Relaxed point defects in Ag5BiO4 (P21/c)

Each is one defect in a periodic cell, named by the atoms that it adds and removes. Nearby atoms may have rearranged, and its site needn't be the most stable one. Unless it was free, the lattice is the bulk crystal's, which may come from another functional.

Bi in place of one O atom (Ag40Bi9O31, charge +1), loosely relaxed in r2SCAN:
80
Lattice="5.9024 -8.885 -0.0007 5.9024 8.885 -0.0007 0.3247 0 12.5687" pbc="T T T"
Ag 11.718 0.008 0.155
Ag 8.991 4.187 0.277
O 8.978 -1.279 0.707
O 2.993 -1.197 0.77
Bi 2.714 1.052 1.536
O 4.864 1.151 1.45
Ag 7.522 -2.467 1.625
Ag 4.54 -2.399 1.552
O 10.742 1.225 1.644
O 2.576 3.222 1.565
Ag 7.474 6.401 1.567
Ag 4.58 6.485 1.572
Bi 8.577 0.937 1.73
Ag 5.697 3.16 1.827
Ag 5.618 -5.652 1.893
O 8.121 3.047 1.888
O 5.99 5.24 2.448
O 6.007 -3.625 2.46
Ag 5.691 -0.084 3.035
Ag 11.639 -0.066 3.142
Ag 3.258 4.381 3.205
Ag 3.185 -4.542 3.266
O 2.955 0.823 3.722
O 8.906 0.806 3.989
Ag 3.198 -1.262 4.382
O 6.514 -1.158 4.633
Ag 9.18 -1.229 4.584
Ag 4.415 2.039 4.615
O 6.642 7.648 4.638
Bi 6.241 -3.317 4.75
Ag 1.543 2.066 4.666
Bi 6.258 5.484 4.726
O 4.077 -3.226 4.764
Ag 7.418 2.032 4.815
Ag 10.359 2.075 4.764
O 4.093 5.67 4.768
O 5.978 -5.6 5.511
O 5.841 3.252 5.492
Ag 6.057 -8.873 6.214
Ag 8.97 4.409 6.212
Ag 8.972 -4.366 6.261
Ag 5.945 0.018 6.272
O 6.111 -3.139 7.016
O 6.207 5.678 7.023
O 7.901 3.124 7.589
Bi 5.826 -5.459 7.735
Bi 5.775 3.4 7.748
O 5.472 -7.607 7.764
O 7.998 -5.54 7.78
Ag 7.642 -1.987 7.824
Ag 10.564 -2.02 7.79
Ag 4.589 -1.954 7.907
Ag 1.711 -1.926 7.87
O 5.395 1.244 7.892
Ag 8.764 1.184 7.974
Ag 2.917 1.37 8.141
O 9.133 -0.808 8.705
O 3.109 -0.667 8.818
Ag 8.66 4.564 9.133
Ag 8.912 -4.333 9.335
Ag 6.223 -8.72 9.399
Ag 6.35 0.14 9.417
O 6.21 3.676 10.044
O 6.057 -5.512 10.076
Ag 6.345 5.739 10.655
Bi 4.805 -3.719 10.764
Ag 4.776 2.34 10.845
Ag 7.676 -6.536 10.906
O 9.712 -3.166 10.918
Bi 3.221 -1.02 11.049
O 7.286 -0.977 10.981
Bi 9.42 -0.897 11.014
Ag 7.644 2.474 11.014
O 1.081 -1.073 11.062
Ag 10.654 2.138 11.188
Ag 7.327 -3.234 11.521
O 3.273 1.042 11.607
O 8.98 1.186 11.993
Ag 6.216 0.065 12.492
Ag 3.609 4.368 12.55

Bi in place of one O atom (Ag40Bi9O31, charge +3), loosely relaxed in r2SCAN:
80
Lattice="5.9024 -8.885 -0.0007 5.9024 8.885 -0.0007 0.3247 0 12.5687" pbc="T T T"
Ag 11.787 -0.023 0.015
O 8.962 -1.099 0.794
O 3.067 -1.182 0.86
O 8.898 3.409 1.344
Bi 8.743 1.117 1.502
O 4.95 1.227 1.469
O 10.898 1.164 1.537
Ag 7.502 -2.349 1.631
Bi 2.788 1.069 1.577
O 2.496 3.253 1.632
Ag 4.545 6.523 1.582
Ag 4.575 -2.275 1.712
Ag 7.449 6.59 1.726
Ag 5.586 3.243 1.822
Ag 6.046 -5.8 2.053
O 6.009 5.229 2.406
O 6.006 -3.564 2.47
Ag 11.691 -0.076 3.135
Ag 5.804 0.013 3.08
Ag 3.311 -4.487 3.24
Ag 3.228 4.445 3.234
O 3.05 0.876 3.779
O 8.945 0.867 3.753
Ag 3.25 -1.209 4.437
Ag 9.145 -1.212 4.401
O 6.606 -1.159 4.636
Ag 1.586 2.069 4.715
Ag 4.501 2.105 4.69
Ag 7.499 2.06 4.674
Ag 10.389 2.067 4.689
O 6.654 7.697 4.696
Bi 6.243 -3.315 4.772
O 4.073 -3.199 4.837
Bi 6.271 5.525 4.77
O 4.112 5.697 4.786
O 5.97 -5.635 5.549
O 6.029 3.257 5.528
Ag 9.032 -4.407 6.264
Ag 0.199 0.041 6.299
Ag 6.043 0.036 6.258
Ag 3.14 -4.365 6.406
O 6.217 5.691 7.028
O 6.149 -3.165 7.063
O 8.035 -5.614 7.748
Bi 5.88 -5.441 7.761
Ag 7.694 -2.003 7.837
Ag 10.592 -1.993 7.826
Bi 5.941 3.405 7.808
O 5.537 -7.612 7.907
Ag 1.797 -2.044 7.926
Ag 4.673 -1.977 7.936
O 5.505 1.239 7.881
O 8.101 3.325 7.926
Ag 3.039 1.308 8.141
Ag 8.872 1.302 8.17
O 9.134 -0.781 8.745
O 3.209 -0.771 8.842
Ag 8.958 -4.428 9.29
Ag 6.329 0.043 9.422
Ag 0.442 0.078 9.419
Ag 8.793 4.61 9.824
O 6.061 3.568 10.126
O 6.132 -5.206 10.19
Ag 6.668 -3.17 10.543
Ag 6.103 5.757 10.531
Ag 10.608 2.167 10.669
Ag 7.626 -6.558 10.895
O 9.641 -3.265 10.905
Ag 7.521 2.237 10.859
Ag 4.622 2.269 10.885
O 1.191 -1.178 11.021
O 7.202 -1.174 11.027
Bi 9.372 -1.061 11.011
Bi 3.334 -1.126 11.061
O 3.164 0.956 11.642
O 9.104 1.168 11.692
Bi 4.661 -4.517 12.414
Ag 6.235 0.014 12.539
Ag 3.288 4.422 12.543
Ag 7.672 4.521 12.451

Bi in place of one O atom (Ag40Bi9O31, charge +5), loosely relaxed in r2SCAN:
80
Lattice="5.9024 -8.885 -0.0007 5.9024 8.885 -0.0007 0.3247 0 12.5687" pbc="T T T"
Ag 5.961 0.048 -0.001
Bi 4.733 -4.254 0.287
O 3.466 -2.484 0.361
O 8.81 -1.036 0.854
O 9.124 3.566 1.39
Ag 7.315 -2.351 1.51
O 10.963 1.107 1.462
Bi 8.819 1.189 1.472
O 5.107 1.352 1.509
Ag 10.323 -2.258 1.631
Bi 2.974 1.02 1.625
O 2.513 3.087 1.617
Ag 7.564 6.438 1.569
Ag 5.586 3.415 1.815
O 5.758 -3.689 2.07
Ag 4.426 -1.653 2.236
Ag 6.18 -6.01 2.375
O 5.921 5.4 2.413
Ag 11.734 -0.08 3.11
Ag 6.062 0.234 3.15
Ag 3.18 4.413 3.223
Ag 3.207 -4.396 3.366
O 8.985 0.919 3.73
O 3.024 0.954 3.826
Ag 9.16 -1.164 4.404
Ag 3.177 -1.076 4.624
O 6.662 -1.127 4.634
Ag 7.577 2.139 4.685
Ag 10.433 2.102 4.683
Ag 4.502 2.152 4.711
O 6.622 7.747 4.741
Bi 6.156 -3.275 4.778
Ag 1.595 2.145 4.799
Bi 6.206 5.58 4.751
O 4.043 5.707 4.773
O 4.007 -3.066 4.933
O 6.048 3.289 5.486
O 5.963 -5.547 5.563
Ag 6.063 -8.799 6.338
Ag 8.999 -4.358 6.295
Ag 6.086 0.064 6.251
Ag 8.988 4.483 6.387
O 6.202 -3.123 6.935
O 6.184 5.666 7.028
Bi 5.862 3.367 7.739
O 8.044 -5.575 7.796
Bi 5.889 -5.424 7.826
Ag 1.758 -2.012 7.823
Ag 4.66 -1.96 7.783
Ag 7.717 -1.979 7.804
O 8.015 3.196 7.815
O 5.527 -7.561 7.938
Ag 10.589 -2.027 7.867
O 5.445 1.205 7.87
Ag 8.829 1.218 8.133
Ag 2.974 1.323 8.132
O 3.181 -0.774 8.73
O 9.149 -0.817 8.797
Ag 8.985 -4.429 9.373
Ag 6.31 0.016 9.399
Ag 0.348 0.051 9.46
Ag 8.653 4.619 9.502
O 5.958 3.521 10.08
O 6.144 -5.208 10.172
Ag 6.659 -3.157 10.469
Ag 10.456 2.423 10.731
Ag 6.213 5.568 10.675
Ag 7.473 2.263 10.779
Ag 7.568 -6.64 10.917
Bi 3.299 -1.217 10.881
Ag 4.552 2.157 10.866
O 9.712 -3.253 10.975
O 7.174 -1.171 11.027
Bi 9.35 -1.044 11.046
O 7.059 7.539 10.988
O 3.117 0.788 11.672
O 9.031 1.227 11.652
Ag 7.867 4.287 12.458
Ag 3.335 4.358 12.558
Ag 6.257 8.752 12.556

Bi in place of one O atom (Ag40Bi9O31, charge -1), loosely relaxed in r2SCAN:
80
Lattice="5.9024 -8.885 -0.0007 5.9024 8.885 -0.0007 0.3247 0 12.5687" pbc="T T T"
Ag 5.937 -0.139 0.045
O 3.101 -1.37 0.673
O 8.991 -1.282 0.699
Ag 4.623 -2.608 1.435
O 10.835 1.179 1.423
O 8.226 3.111 1.405
Ag 7.5 -2.523 1.458
Bi 8.659 0.99 1.476
Ag 4.569 6.421 1.532
Ag 7.443 6.357 1.458
Bi 2.804 0.925 1.563
O 4.968 1.065 1.55
O 2.515 3.077 1.563
Ag 5.734 -5.752 1.847
Ag 5.722 3.106 1.854
O 6.126 -3.751 2.401
O 5.981 5.187 2.418
Ag 11.642 -0.061 3.022
Ag 8.852 4.249 3.145
Ag 5.88 -0.099 3.165
Ag 3.205 4.327 3.164
O 2.979 0.961 3.825
O 8.984 0.976 3.752
Bi 3.747 -2.367 4.422
Ag 9.277 -1.083 4.471
Ag 7.425 -6.734 4.684
O 6.931 -1.103 4.733
Ag 4.476 2.075 4.697
Ag 7.472 2.065 4.707
Ag 10.392 2.205 4.653
Bi 6.149 5.518 4.741
O 3.998 5.709 4.724
O 6.37 7.695 4.677
Bi 6.503 -3.316 4.763
O 5.967 -5.561 5.581
O 5.953 3.197 5.593
Ag 2.834 -0.2 5.912
Ag 8.871 4.447 6.086
Ag 9.014 -4.416 6.275
Ag 6.164 0.032 6.336
Ag 11.806 0.06 6.286
O 6.076 5.619 7.046
O 6.278 -3.241 7.058
Ag 4.466 -2.041 7.48
O 8.049 -5.636 7.792
Bi 5.879 -5.427 7.846
Ag 10.526 -2.025 7.85
O 8.005 3.227 7.755
O 5.514 -7.613 7.94
Ag 1.681 -2.056 7.885
Ag 7.657 -2.019 7.932
Bi 5.848 3.366 7.862
O 5.52 1.193 7.968
Ag 8.859 1.271 8.12
Ag 2.955 1.297 8.261
O 9.11 -0.777 8.748
O 3.14 -0.776 8.784
Ag 8.887 4.486 9.263
Ag 8.898 -4.393 9.361
Ag 6.362 0.031 9.527
Ag 0.474 0.065 9.489
O 6.183 3.566 10.15
O 6.215 -5.312 10.155
O 3.852 -3.29 10.815
Ag 6.413 -3.253 10.823
Ag 6.431 5.635 10.773
O 9.766 -3.296 10.932
Ag 7.651 2.313 10.937
Ag 7.661 -6.559 10.998
Ag 4.749 -6.546 10.996
O 1.354 -1.248 11.048
Bi 3.535 -1.118 10.989
Bi 9.438 -1.113 11.004
Ag 4.743 2.323 11.03
O 7.266 -1.254 11.061
O 3.234 1.111 11.823
O 9.136 1.115 11.759
Ag 9.163 4.375 12.421
Ag 0.379 -0.052 12.543
Ag 3.354 4.336 12.54

Bi in place of one O atom (Ag40Bi9O31, charge -3), loosely relaxed in r2SCAN:
80
Lattice="5.9024 -8.885 -0.0007 5.9024 8.885 -0.0007 0.3247 0 12.5687" pbc="T T T"
Ag 5.794 -0.278 0.038
Ag 2.997 4.369 0.019
Ag 3.544 -4.703 0.381
O 3.036 -1.309 0.72
O 8.884 -1.269 0.816
Ag 6.052 -5.557 0.971
Bi 2.731 0.924 1.46
Ag 7.495 6.313 1.502
Ag 4.582 -2.455 1.643
Ag 7.424 -2.524 1.647
O 4.885 1.022 1.562
O 2.451 3.102 1.629
Ag 5.794 3.1 1.572
Ag 4.538 6.478 1.554
O 10.802 1.197 1.662
Bi 8.655 1.012 1.795
O 8.221 3.103 2.191
O 5.963 5.208 2.37
O 6.001 -3.685 2.693
Ag 5.79 -0.166 3.108
Ag 11.699 -0.121 3.092
Ag 3.298 4.293 3.135
Ag 3.398 -4.484 3.399
O 2.918 0.714 3.787
O 8.994 0.685 3.999
Ag 9.248 -1.366 4.522
Ag 3.333 -1.268 4.5
Ag 4.411 1.942 4.553
Bi 6.356 5.374 4.623
O 6.656 7.568 4.596
O 6.678 -1.218 4.694
Ag 7.453 1.927 4.713
Ag 1.539 2.006 4.69
O 4.183 5.552 4.665
Bi 6.414 -3.407 4.824
Ag 10.393 2.017 4.773
O 4.239 -3.175 4.936
O 5.889 3.188 5.242
O 5.972 -5.609 5.465
Ag 3.208 4.354 6.163
Ag 6.079 8.796 6.191
Ag 3.173 -4.444 6.318
Ag 6.009 -0.077 6.307
O 6.095 5.556 6.881
O 6.164 -3.26 7.172
O 8.098 -5.767 7.554
O 7.998 3.127 7.581
O 5.521 -7.699 7.743
Ag 10.505 -2.105 7.716
Bi 5.854 3.269 7.663
Bi 5.969 -5.475 7.832
Ag 1.666 -2.151 7.773
Ag 4.594 -2.093 7.886
O 5.413 1.076 7.928
Ag 7.663 -2.093 7.965
Ag 2.947 1.138 7.981
O 3.065 -0.912 8.692
O 9.152 -0.937 8.795
Ag 9.322 1.436 8.786
Ag 3.253 4.396 9.193
Ag 8.764 4.343 9.291
Ag 0.397 0.204 9.417
Ag 6.286 -0.032 9.535
O 5.638 4.04 9.692
O 6.641 -5.106 9.9
Ag 5.99 6.155 10.198
Ag 1.98 2.41 10.869
Ag 4.926 -6.168 10.961
O 2.942 -3.239 10.976
O 9.593 -3.215 10.999
O 7.037 -1.524 11.042
Bi 3.342 -1.147 10.974
Bi 9.16 -1.171 11.086
O 1.168 -0.921 11.052
Bi 8.069 1.907 11.31
Ag 5.215 2.401 11.308
Ag 6.222 -3.566 11.756
O 3.384 1.202 11.81
Ag 7.128 4.473 11.96
Ag 6.107 -8.586 12.511

Bi in place of one O atom (Ag40Bi9O31, charge +2, atomic moments summing to 0.8 μB), loosely relaxed in r2SCAN:
80
Lattice="5.9024 -8.885 -0.0007 5.9024 8.885 -0.0007 0.3247 0 12.5687" pbc="T T T"
Ag 11.772 -0.002 0.002
O 8.949 -1.099 0.813
O 3.024 -1.115 0.912
O 8.854 3.446 1.38
O 4.93 1.239 1.455
Bi 8.736 1.155 1.484
O 10.888 1.186 1.528
Bi 2.765 1.095 1.57
O 2.487 3.301 1.631
Ag 4.535 6.534 1.598
Ag 7.485 -2.333 1.659
Ag 7.447 6.585 1.74
Ag 4.568 -2.239 1.756
Ag 5.565 3.246 1.829
Ag 6.027 -5.748 2.005
O 5.997 5.231 2.415
O 6.022 -3.546 2.549
Ag 11.68 -0.067 3.118
Ag 5.814 0.03 3.077
Ag 3.222 4.47 3.244
Ag 3.328 -4.449 3.254
O 8.942 0.874 3.742
O 3.055 0.869 3.767
Ag 3.266 -1.209 4.436
Ag 9.142 -1.204 4.396
O 6.623 -1.137 4.651
Ag 1.588 2.07 4.682
Ag 4.501 2.105 4.676
Ag 7.5 2.062 4.671
Ag 10.393 2.08 4.655
O 6.66 7.694 4.668
Bi 6.269 -3.304 4.796
Bi 6.287 5.523 4.769
O 4.131 5.712 4.794
O 4.095 -3.189 4.874
O 5.98 -5.62 5.49
O 6.023 3.257 5.522
Ag 3.141 4.477 6.25
Ag 0.215 0.03 6.277
Ag 6.051 0.04 6.273
Ag 3.152 -4.365 6.422
O 6.235 5.694 7.028
O 6.157 -3.176 7.112
O 8.048 -5.65 7.689
Bi 5.888 -5.464 7.748
Ag 10.604 -1.992 7.83
Bi 5.934 3.402 7.808
O 5.563 -7.642 7.888
Ag 7.707 -2.008 7.858
O 5.507 1.238 7.894
O 8.09 3.313 7.915
Ag 1.814 -2.056 7.952
Ag 4.682 -1.992 7.979
Ag 3.028 1.281 8.155
Ag 8.885 1.303 8.179
O 9.147 -0.779 8.755
O 3.22 -0.786 8.886
Ag 8.967 -4.444 9.252
Ag 0.451 0.048 9.421
Ag 6.322 0.028 9.435
Ag 8.808 4.55 9.84
O 6.222 -5.208 10.035
O 6.056 3.55 10.113
Ag 6.659 -3.2 10.529
Ag 6.101 5.747 10.523
Ag 10.639 2.108 10.63
Ag 7.626 -6.561 10.864
O 9.656 -3.278 10.882
Ag 7.505 2.215 10.865
Ag 4.614 2.261 10.882
O 1.195 -1.193 11.047
O 7.188 -1.207 11.034
Bi 9.359 -1.066 11.028
Bi 3.337 -1.145 11.118
O 3.152 0.957 11.65
O 9.063 1.123 11.696
Bi 4.6 -4.491 12.367
Ag 6.221 -0.011 12.55
Ag 3.29 4.438 12.531
Ag 7.628 4.506 12.462

Bi in place of one O atom (Ag40Bi9O31, charge +4, atomic moments summing to 0.8 μB), relaxed in r2SCAN:
80
Lattice="5.9024 -8.885 -0.0007 5.9024 8.885 -0.0007 0.3247 0 12.5687" pbc="T T T"
Ag 3.002 4.335 0
Bi 4.684 -4.232 0.271
O 3.51 -2.41 0.442
O 8.782 -1.045 0.863
O 9.101 3.565 1.399
Ag 7.298 -2.373 1.509
O 10.941 1.104 1.459
Bi 8.798 1.198 1.46
O 5.113 1.355 1.497
Ag 10.31 -2.257 1.62
Bi 2.985 0.994 1.63
O 2.51 3.059 1.624
Ag 7.573 6.404 1.557
Ag 5.603 3.429 1.743
O 5.743 -3.711 2.063
Ag 4.452 -1.656 2.32
Ag 6.171 -6.015 2.361
O 5.914 5.405 2.389
Ag 11.725 -0.075 3.099
Ag 6.083 0.265 3.151
Ag 3.192 4.4 3.21
Ag 3.21 -4.405 3.377
O 8.983 0.921 3.738
O 3.034 0.961 3.854
Ag 9.164 -1.16 4.401
O 6.661 -1.129 4.623
Ag 3.177 -1.061 4.684
Ag 10.435 2.104 4.685
Ag 4.511 2.167 4.716
Ag 7.588 2.153 4.696
Bi 6.21 5.582 4.739
O 6.624 7.755 4.721
Bi 6.16 -3.281 4.778
Ag 1.597 2.161 4.803
O 4.045 5.71 4.753
O 4.012 -3.067 4.944
O 6.059 3.306 5.478
O 5.956 -5.535 5.568
Ag 6.088 0.071 6.236
Ag 6.07 -8.79 6.323
Ag 9.006 -4.348 6.284
Ag 3.082 -4.378 6.418
O 6.215 -3.111 6.929
O 6.173 5.696 6.996
O 8.043 -5.577 7.767
Bi 5.888 -5.414 7.843
Ag 1.757 -2.01 7.829
Ag 4.664 -1.955 7.783
Ag 7.728 -1.965 7.8
O 5.45 1.221 7.848
O 8.008 3.224 7.834
Bi 5.857 3.381 7.761
O 5.521 -7.547 7.916
Ag 10.591 -1.999 7.857
Ag 2.966 1.322 8.129
Ag 8.824 1.249 8.159
O 3.191 -0.764 8.728
O 9.153 -0.796 8.799
Ag 8.983 -4.446 9.358
Ag 6.284 -0.001 9.38
Ag 0.36 0.078 9.439
Ag 8.656 4.637 9.591
O 5.923 3.442 10.066
O 6.202 -5.245 10.171
Ag 6.66 -3.183 10.471
Ag 4.6 -6.507 10.747
Ag 6.129 5.572 10.655
Ag 7.467 2.194 10.766
Bi 3.29 -1.256 10.882
Ag 4.548 2.105 10.887
Ag 7.599 -6.666 10.958
O 9.668 -3.272 10.982
O 1.147 -1.285 10.964
O 7.162 -1.189 11.011
Bi 9.338 -1.057 11.053
O 3.131 0.766 11.748
O 9.057 1.196 11.68
Ag 7.929 4.328 12.324
Ag 6.252 8.777 12.543
Ag 6.272 0.033 12.554

Bi in place of one O atom (Ag40Bi9O31, charge -2, atomic moments summing to 0.8 μB), loosely relaxed in r2SCAN:
80
Lattice="5.9024 -8.885 -0.0007 5.9024 8.885 -0.0007 0.3247 0 12.5687" pbc="T T T"
Ag 2.972 4.383 0.014
Ag 5.818 -0.214 0.052
Ag 3.52 -4.675 0.364
O 3.069 -1.304 0.728
O 8.911 -1.265 0.793
Ag 6.025 -5.588 0.997
Bi 2.735 0.929 1.46
Ag 7.508 6.339 1.516
Ag 4.553 6.474 1.541
Ag 7.441 -2.496 1.626
Ag 4.59 -2.45 1.625
O 4.888 1.043 1.58
O 2.418 3.109 1.612
O 10.816 1.193 1.659
Ag 5.77 3.107 1.654
Bi 8.671 0.99 1.803
O 8.21 3.089 2.127
O 5.981 5.218 2.367
O 6.003 -3.684 2.602
Ag 5.778 -0.163 3.122
Ag 11.707 -0.121 3.103
Ag 3.281 4.291 3.123
Ag 3.343 -4.503 3.37
O 2.918 0.722 3.784
O 8.988 0.693 3.996
Ag 9.233 -1.369 4.516
Ag 3.309 -1.273 4.482
Ag 4.407 1.946 4.565
Bi 6.333 5.379 4.637
O 6.646 7.569 4.617
O 6.665 -1.235 4.695
Ag 7.448 1.93 4.719
Ag 1.537 1.998 4.705
O 4.162 5.546 4.659
Bi 6.378 -3.42 4.782
Ag 10.391 2.019 4.781
O 4.211 -3.199 4.876
O 5.887 3.184 5.265
O 5.974 -5.619 5.498
Ag 3.198 4.343 6.16
Ag 6.071 8.804 6.207
Ag 3.167 -4.449 6.302
Ag 6.023 -0.077 6.314
O 6.087 5.553 6.889
O 6.164 -3.262 7.104
O 8.111 -5.768 7.584
O 8.013 3.147 7.605
Ag 10.501 -2.103 7.721
Bi 5.867 3.265 7.679
O 5.517 -7.68 7.758
Bi 5.986 -5.472 7.836
Ag 1.663 -2.148 7.767
Ag 4.589 -2.109 7.843
Ag 7.663 -2.098 7.91
Ag 2.961 1.129 7.998
O 5.462 1.067 7.963
O 3.08 -0.929 8.687
O 9.128 -0.935 8.775
Ag 9.329 1.429 8.773
Ag 3.259 4.399 9.191
Ag 8.743 4.378 9.303
Ag 0.405 0.201 9.417
Ag 6.269 -0.089 9.531
O 5.637 4.038 9.709
O 6.631 -5.137 9.96
Ag 5.994 6.147 10.198
Ag 2.01 2.389 10.874
Ag 4.93 -6.185 10.965
O 2.974 -3.261 11.029
O 9.555 -3.211 10.985
Bi 3.349 -1.159 10.972
O 1.176 -0.938 11.045
O 7.034 -1.465 11.063
Bi 9.176 -1.157 11.064
Bi 8.137 1.951 11.33
Ag 5.208 2.437 11.333
Ag 6.261 -3.553 11.701
O 3.413 1.185 11.814
Ag 7.088 4.487 11.999
Ag 6.118 -8.64 12.533

Bi in place of one O atom (Ag40Bi9O31, charge -4, atomic moments summing to 0.7 μB), loosely relaxed in r2SCAN:
80
Lattice="5.9024 -8.885 -0.0007 5.9024 8.885 -0.0007 0.3247 0 12.5687" pbc="T T T"
Ag 5.806 -0.224 0.044
Ag 3.028 4.357 0.044
Ag 3.543 -4.69 0.319
O 3.055 -1.314 0.722
O 8.897 -1.261 0.805
Ag 6.041 -5.549 0.981
Bi 2.723 0.918 1.47
Ag 5.737 3.17 1.478
Ag 7.51 6.308 1.526
Ag 4.572 6.472 1.518
Ag 4.61 -2.465 1.619
Ag 7.451 -2.525 1.643
O 4.873 1.02 1.604
O 10.795 1.204 1.664
O 2.413 3.091 1.675
Bi 8.642 1.019 1.763
O 8.226 3.104 2.182
O 5.975 5.243 2.469
O 6.026 -3.681 2.696
Ag 5.788 -0.184 3.117
Ag 11.692 -0.128 3.083
Ag 3.321 4.306 3.139
Ag 3.409 -4.481 3.375
O 2.901 0.705 3.802
O 8.991 0.67 3.982
Ag 9.272 -1.369 4.52
Ag 3.333 -1.28 4.493
Ag 4.403 1.938 4.542
O 6.663 7.567 4.586
O 6.683 -1.225 4.706
Ag 7.449 1.914 4.684
Ag 1.524 2.009 4.691
Bi 6.39 5.372 4.653
O 4.201 5.556 4.699
Bi 6.424 -3.414 4.828
Ag 10.382 2.008 4.761
O 4.248 -3.181 4.924
O 5.892 3.181 5.207
O 5.949 -5.608 5.463
Ag 3.21 4.341 6.157
Ag 6.092 8.782 6.182
Ag 3.171 -4.448 6.31
Ag 6.005 -0.083 6.314
O 6.071 5.55 6.926
O 6.14 -3.274 7.172
O 8.085 -5.79 7.523
O 8 3.123 7.58
O 5.55 -7.717 7.726
Ag 10.474 -2.102 7.716
Bi 5.851 3.257 7.652
Bi 5.96 -5.485 7.839
Ag 1.641 -2.161 7.815
Ag 4.572 -2.103 7.887
O 5.405 1.061 7.939
Ag 7.63 -2.094 7.963
Ag 2.941 1.13 7.983
O 3.053 -0.914 8.699
O 9.117 -0.922 8.766
Ag 9.377 1.432 8.802
Ag 3.243 4.389 9.157
Ag 8.757 4.339 9.29
Ag 0.396 0.214 9.443
Ag 6.273 -0.024 9.557
O 5.627 4.021 9.662
O 6.684 -5.069 9.878
Ag 5.922 6.166 10.204
Ag 1.998 2.421 10.872
Ag 5.007 -6.236 10.974
O 2.953 -3.247 10.97
O 9.529 -3.236 10.964
Bi 3.351 -1.148 10.987
O 7.015 -1.506 11.053
Bi 9.146 -1.172 11.072
O 1.178 -0.923 11.068
Bi 8.125 1.971 11.291
Ag 5.219 2.455 11.356
Ag 6.263 -3.577 11.753
O 3.383 1.191 11.818
Ag 7.084 4.54 11.978
Ag 6.106 -8.609 12.532

Bi in place of one Ag atom (Ag39Bi9O32, charge +2), loosely relaxed in r2SCAN:
80
Lattice="5.9024 -8.885 -0.0007 5.9024 8.885 -0.0007 0.3247 0 12.5687" pbc="T T T"
Ag 2.98 4.44 0.004
Ag 8.83 4.453 0.018
Ag 5.904 8.881 0.025
Ag 5.873 0.019 0.05
O 3.045 -1.169 0.685
O 9.024 -1.25 0.732
Ag 4.533 -2.381 1.506
Ag 7.463 -2.435 1.523
Bi 2.753 1.106 1.546
O 4.91 1.288 1.508
Bi 8.682 1.032 1.56
O 10.847 1.172 1.553
O 8.31 3.188 1.62
O 2.418 3.26 1.645
Ag 4.594 6.469 1.626
Ag 7.481 6.518 1.592
Ag 5.76 -5.704 1.814
Ag 5.775 3.25 1.914
O 5.962 -3.622 2.396
O 6.062 5.311 2.571
Ag 5.724 -0.059 3.002
Ag 11.701 -0.085 3.143
Ag 3.225 -4.504 3.152
Ag 3.267 4.381 3.224
O 3.013 0.838 3.845
O 8.935 0.818 3.86
Ag 9.166 -1.271 4.396
Ag 3.261 -1.232 4.41
O 6.564 -1.304 4.468
Bi 6.229 -3.438 4.638
Ag 7.426 2.09 4.562
Ag 10.399 2.084 4.643
O 4.066 -3.238 4.703
Ag 4.472 2.028 4.731
Ag 1.571 1.997 4.809
Bi 6.25 5.52 4.821
O 4.086 5.642 4.827
O 6.567 7.692 4.797
O 5.973 3.216 5.534
O 5.957 -5.696 5.603
Ag 6.193 -0.103 6.129
Ag 3.132 -4.322 6.296
Ag 3.107 4.426 6.303
Ag 11.904 0.024 6.409
O 6.076 -3.199 6.993
O 6.146 5.485 7.232
Bi 8.875 1.05 7.337
Ag 4.588 -1.926 7.737
O 7.985 -5.611 7.811
Bi 5.829 -5.355 7.849
Bi 5.971 3.272 7.843
O 8.202 3.278 7.823
Ag 7.585 -2.095 7.879
Ag 10.511 -2.134 7.943
O 6.644 1.065 7.866
Ag 1.684 -2.055 7.955
O 11.086 1.296 7.972
Ag 2.657 1.241 8.058
O 3.153 -0.702 8.632
O 9.014 -0.728 8.604
Ag 8.872 -4.376 9.39
Ag 8.93 4.55 9.426
Ag 6.167 -8.771 9.512
Ag 6.288 -0.043 9.68
O 6.116 -5.299 10.147
O 6.192 3.626 10.089
Ag 6.352 5.72 10.691
Ag 6.382 -3.3 10.879
O 9.753 -3.239 10.935
Ag 7.588 -6.497 11.004
O 3.788 -3.172 10.991
O 1.252 -1.149 11.018
Bi 3.417 -1.008 11.01
Ag 4.709 2.438 10.985
Ag 7.594 2.403 11.041
Ag 4.678 -6.489 11.083
Bi 9.323 -1.089 11.108
O 7.18 -1.33 11.238
O 3.213 1.247 11.816
O 9.065 1.186 11.856
